Relaxed structures: Pbcn AlTaO4(001) on P212121 BaGeO3(001)

1 cell of AlTaO4(001) on 2 of BaGeO3(001), with [100] along [100]; the film is strained by +2.9% and +1.2% in the plane and −1.6% along its normal. The learned potential PET-MAD placed the film on the substrate, for up to three pairs of terminations. DFT then relaxed up to 6 Å on each side of the interface, with the rest of the substrate held and the rest of the film rigid, and the same atoms of each slab alone.

The interface (16 Al, 12 Ba, 12 Ge, 100 O and 16 Ta atoms), relaxed in r2SCAN+rVV10:
156
Lattice="4.5937 0 0 0 11.4001 0 0 0 50.4" pbc="T T F"
O 1.079 5.239 6.845
O 1.079 10.939 6.845
Ba 3.303 1.008 7.248
Ba 3.303 6.708 7.248
O 1.075 2.298 7.776
O 1.075 7.998 7.776
Ge 0.784 3.985 7.96
Ge 0.784 9.685 7.96
O 3.581 4.011 8.299
O 3.581 9.711 8.299
O 1.282 4.425 9.66
O 1.282 10.125 9.66
Ge 3.059 4.561 9.928
Ge 3.059 10.261 9.928
O 3.354 0.567 10.012
O 3.354 6.267 10.012
Ba 0.997 1.797 10.733
Ba 0.997 7.497 10.733
O 3.405 3.496 11.232
O 3.405 9.196 11.232
O 1.17 0.644 13.106
O 1.17 6.344 13.106
Ba 3.554 4.665 13.583
Ba 3.554 10.365 13.583
O 1.196 3.449 14.237
O 1.196 9.149 14.237
Ge 1.488 1.754 14.386
Ge 1.488 7.454 14.386
O 3.272 1.648 14.704
O 3.272 7.348 14.704
O 0.975 1.202 16.028
O 0.975 6.902 16.028
Ge 3.785 1.097 16.346
Ge 3.785 6.797 16.346
O 3.493 5.101 16.494
O 3.493 10.802 16.494
Ba 1.257 3.885 17.149
Ba 1.257 9.585 17.149
O 3.467 2.206 17.625
O 3.467 7.906 17.625
O 0.993 4.991 19.561
O 1.143 10.702 19.594
Ba 3.352 0.944 19.939
Ba 3.346 6.645 19.921
O 1.087 2.201 20.516
O 1.166 7.887 20.505
Ge 0.718 3.854 20.823
Ge 0.903 9.549 20.85
O 3.561 3.804 21.302
O 3.753 9.512 21.32
O 1.236 4.388 22.461
O 1.474 10.02 22.506
O 3.271 6.278 22.636
O 3.476 0.558 22.686
Ge 2.991 4.593 22.83
Ge 3.227 10.263 22.869
Ba 1.171 1.626 23.301
Ba 0.884 7.307 23.327
O 3.24 3.717 24.301
O 3.663 9.408 24.304
O 1.718 5.774 25.328
O 0.598 0.077 25.353
O 1.077 2.738 25.572
O 1.221 8.442 25.562
Ta 2.232 4.081 26.155
Ta 0.073 9.787 26.153
Al 0.019 1.428 26.41
Al 2.284 7.131 26.393
O 3.417 0.092 27.019
O 3.551 2.859 26.993
O 3.474 5.792 27.016
O 3.343 8.558 26.991
O 1.07 4.348 27.743
O 1.229 10.046 27.745
O 1.044 1.534 27.876
O 1.258 7.231 27.864
Ta 2.323 0.301 28.614
Al 0.008 2.999 28.575
Ta 4.572 6.004 28.609
Al 2.293 8.694 28.57
O 3.516 1.574 29.397
O 3.589 4.357 29.372
O 3.378 7.274 29.395
O 3.305 10.055 29.373
O 0.998 0.047 30.146
O 1.071 2.877 30.126
O 1.302 5.748 30.143
O 1.229 8.576 30.124
Al 0.003 1.452 30.928
Ta 2.299 4.115 30.929
Al 2.299 7.152 30.927
Ta 0.001 9.815 30.929
O 3.569 0.075 31.721
O 3.532 2.883 31.734
O 3.326 5.777 31.721
O 3.363 8.582 31.734
O 1.068 1.548 32.456
O 1.029 4.354 32.469
O 1.235 7.245 32.456
O 1.273 10.055 32.469
Ta 2.299 0.315 33.263
Al 0.001 2.978 33.264
Ta 0.002 6.015 33.263
Al 2.299 8.678 33.263
O 3.533 1.546 34.07
O 3.566 4.354 34.057
O 3.362 7.247 34.069
O 3.328 10.053 34.057
O 1.031 0.076 34.803
O 1.067 2.882 34.792
O 1.27 5.776 34.803
O 1.235 8.586 34.791
Al 0.003 1.452 35.598
Ta 2.299 4.115 35.6
Al 2.299 7.152 35.598
Ta 0.001 9.815 35.599
O 3.569 0.075 36.392
O 3.532 2.883 36.405
O 3.326 5.777 36.392
O 3.363 8.582 36.405
O 1.068 1.548 37.126
O 1.029 4.354 37.14
O 1.235 7.245 37.127
O 1.273 10.055 37.139
Ta 2.299 0.315 37.934
Al 0.001 2.978 37.935
Ta 0.002 6.015 37.934
Al 2.299 8.678 37.934
O 3.522 1.56 38.745
O 3.607 4.378 38.727
O 3.373 7.261 38.746
O 3.289 10.076 38.727
O 1.019 0.09 39.503
O 1.077 2.832 39.464
O 1.282 5.79 39.503
O 1.225 8.534 39.465
Ta 2.249 4.1 40.249
Ta 0.051 9.8 40.249
Al 0.026 1.482 40.3
Al 2.275 7.183 40.301
O 3.555 0.112 41.043
O 3.339 5.813 41.045
O 3.543 2.913 41.059
O 3.351 8.613 41.062
O 1.179 4.32 41.796
O 1.122 10.024 41.796
O 0.982 1.57 41.981
O 1.317 7.27 41.982
Ta 2.456 0.342 42.545
Ta 4.436 6.044 42.549
Al 4.489 2.98 42.63
Al 2.406 8.678 42.634
O 3.411 1.657 43.405
O 3.48 7.356 43.411
O 4.105 4.488 43.546
O 2.788 10.189 43.547

The strained slab of Pbcn AlTaO4(001) alone (16 Al, 64 O and 16 Ta atoms), relaxed in r2SCAN+rVV10:
96
Lattice="4.5937 0 0 0 11.4001 0 0 0 32" pbc="T T F"
O 1.808 5.64 6.894
O 0.494 11.34 6.895
O 1.174 2.766 7.027
O 1.128 8.466 7.028
Al 0.102 1.446 7.809
Al 2.2 7.146 7.809
Ta 2.136 4.079 7.878
Ta 0.166 9.779 7.879
O 3.61 2.861 8.465
O 3.285 8.562 8.465
O 3.418 0.111 8.636
O 3.478 5.811 8.636
O 1.054 1.524 9.372
O 1.047 4.321 9.388
O 1.248 7.224 9.372
O 1.256 10.021 9.389
Al 4.573 2.952 10.129
Al 2.323 8.652 10.129
Ta 2.35 0.333 10.183
Ta 4.546 6.033 10.183
O 3.579 4.346 10.928
O 3.317 10.046 10.928
O 3.524 1.605 10.969
O 3.372 7.305 10.969
O 0.991 0.053 11.707
O 1.077 2.868 11.683
O 1.312 5.753 11.707
O 1.226 8.568 11.684
Al 0.004 1.455 12.495
Ta 2.3 4.118 12.497
Al 2.299 7.155 12.495
Ta 0.001 9.818 12.497
O 3.569 0.078 13.289
O 3.533 2.886 13.302
O 3.327 5.779 13.289
O 3.364 8.585 13.302
O 1.068 1.551 14.023
O 1.03 4.357 14.037
O 1.236 7.248 14.024
O 1.273 10.058 14.037
Ta 2.3 0.318 14.831
Al 0.002 2.981 14.832
Ta 0.003 6.018 14.831
Al 2.299 8.681 14.831
O 3.534 1.549 15.638
O 3.567 4.357 15.625
O 3.363 7.25 15.637
O 3.329 10.056 15.625
O 1.032 0.079 16.371
O 1.067 2.885 16.36
O 1.271 5.778 16.371
O 1.236 8.588 16.359
Al 0.004 1.455 17.166
Ta 2.3 4.118 17.167
Al 2.299 7.155 17.166
Ta 0.001 9.818 17.167
O 3.569 0.078 17.96
O 3.533 2.886 17.973
O 3.327 5.779 17.959
O 3.364 8.585 17.973
O 1.068 1.551 18.694
O 1.03 4.357 18.708
O 1.236 7.248 18.695
O 1.273 10.058 18.707
Ta 2.3 0.318 19.502
Al 0.002 2.981 19.503
Ta 0.003 6.018 19.502
Al 2.299 8.681 19.502
O 3.523 1.563 20.312
O 3.607 4.381 20.295
O 3.374 7.263 20.314
O 3.289 10.079 20.295
O 1.077 2.835 21.032
O 1.226 8.537 21.032
O 1.02 0.093 21.071
O 1.283 5.793 21.071
Ta 2.25 4.102 21.817
Ta 0.051 9.803 21.817
Al 0.026 1.485 21.868
Al 2.275 7.186 21.869
O 3.555 0.115 22.611
O 3.544 2.916 22.627
O 3.339 5.816 22.613
O 3.352 8.616 22.63
O 1.18 4.323 23.364
O 1.122 10.027 23.364
O 0.983 1.573 23.549
O 1.318 7.273 23.55
Ta 2.457 0.345 24.113
Ta 4.437 6.047 24.116
Al 4.49 2.983 24.198
Al 2.407 8.681 24.201
O 3.411 1.66 24.973
O 3.481 7.359 24.979
O 4.106 4.491 25.113
O 2.788 10.192 25.115
